Relaxed structures: Im-3m Mo(100) on Fm-3m CsH(100)

2 cells of Mo(100) on 1 of CsH(100), with [011] along [011]; the film is strained by +0.3% and +0.3% in the plane and −0.1% along its normal. The learned potential PET-MAD placed the film on the substrate, for up to three pairs of terminations. DFT then relaxed up to 6 Å on each side of the interface, with the rest of the substrate held and the rest of the film rigid, and the same atoms of each slab alone.

The interface (6 Cs, 6 H and 16 Mo atoms), relaxed in r2SCAN+rVV10:
28
Lattice="4.4652 0 0 0 4.4652 0 0 0 43.2" pbc="T T F"
Cs 2.232 2.231 6.859
H 4.46 4.459 6.924
Cs 0.012 0.009 10.014
H 2.224 2.231 10
H 0 0 13.179
Cs 2.233 2.233 13.179
Cs 0 0 16.337
H 2.233 2.233 16.337
Cs 2.276 2.201 19.446
H 0.043 4.434 19.492
Cs 0.145 4.375 22.776
H 2.43 2.105 24.049
Mo 1.427 1.302 25.567
Mo 3.426 2.917 25.569
Mo 3.549 0.962 27.059
Mo 1.303 3.255 27.059
Mo 1.303 0.985 28.662
Mo 3.55 3.23 28.662
Mo 3.541 0.998 30.177
Mo 1.313 3.216 30.177
Mo 1.311 0.99 31.78
Mo 3.543 3.223 31.78
Mo 3.544 0.992 33.309
Mo 1.312 3.224 33.309
Mo 1.314 0.99 34.967
Mo 3.547 3.223 34.967
Mo 3.553 0.994 36.314
Mo 1.321 3.226 36.314

The slab of Fm-3m CsH(100) alone (6 Cs and 6 H atoms), relaxed in r2SCAN+rVV10:
12
Lattice="4.4652 0 0 0 4.4652 0 0 0 30.24" pbc="T T F"
Cs 2.232 2.231 7.196
H 4.46 4.459 7.262
H 2.224 2.231 10.337
Cs 0.012 0.009 10.351
H 0 0 13.517
Cs 2.233 2.233 13.517
Cs 0 0 16.674
H 2.233 2.233 16.674
Cs 2.222 2.222 19.845
H 4.432 4.455 19.885
H 2.206 2.211 22.931
Cs 4.442 4.452 23.044

The strained slab of Im-3m Mo(100) alone (16 Mo atoms), relaxed in r2SCAN+rVV10:
16
Lattice="4.4652 0 0 0 4.4652 0 0 0 24" pbc="T T F"
Mo 1.322 1.228 6.657
Mo 3.554 2.971 6.658
Mo 3.554 0.969 8.077
Mo 1.321 3.229 8.076
Mo 1.321 0.981 9.694
Mo 3.554 3.218 9.694
Mo 3.554 0.983 11.21
Mo 1.321 3.215 11.209
Mo 1.321 0.983 12.813
Mo 3.554 3.216 12.813
Mo 3.555 0.984 14.343
Mo 1.322 3.217 14.343
Mo 1.325 0.983 16
Mo 3.557 3.215 16
Mo 3.563 0.986 17.347
Mo 1.331 3.219 17.347
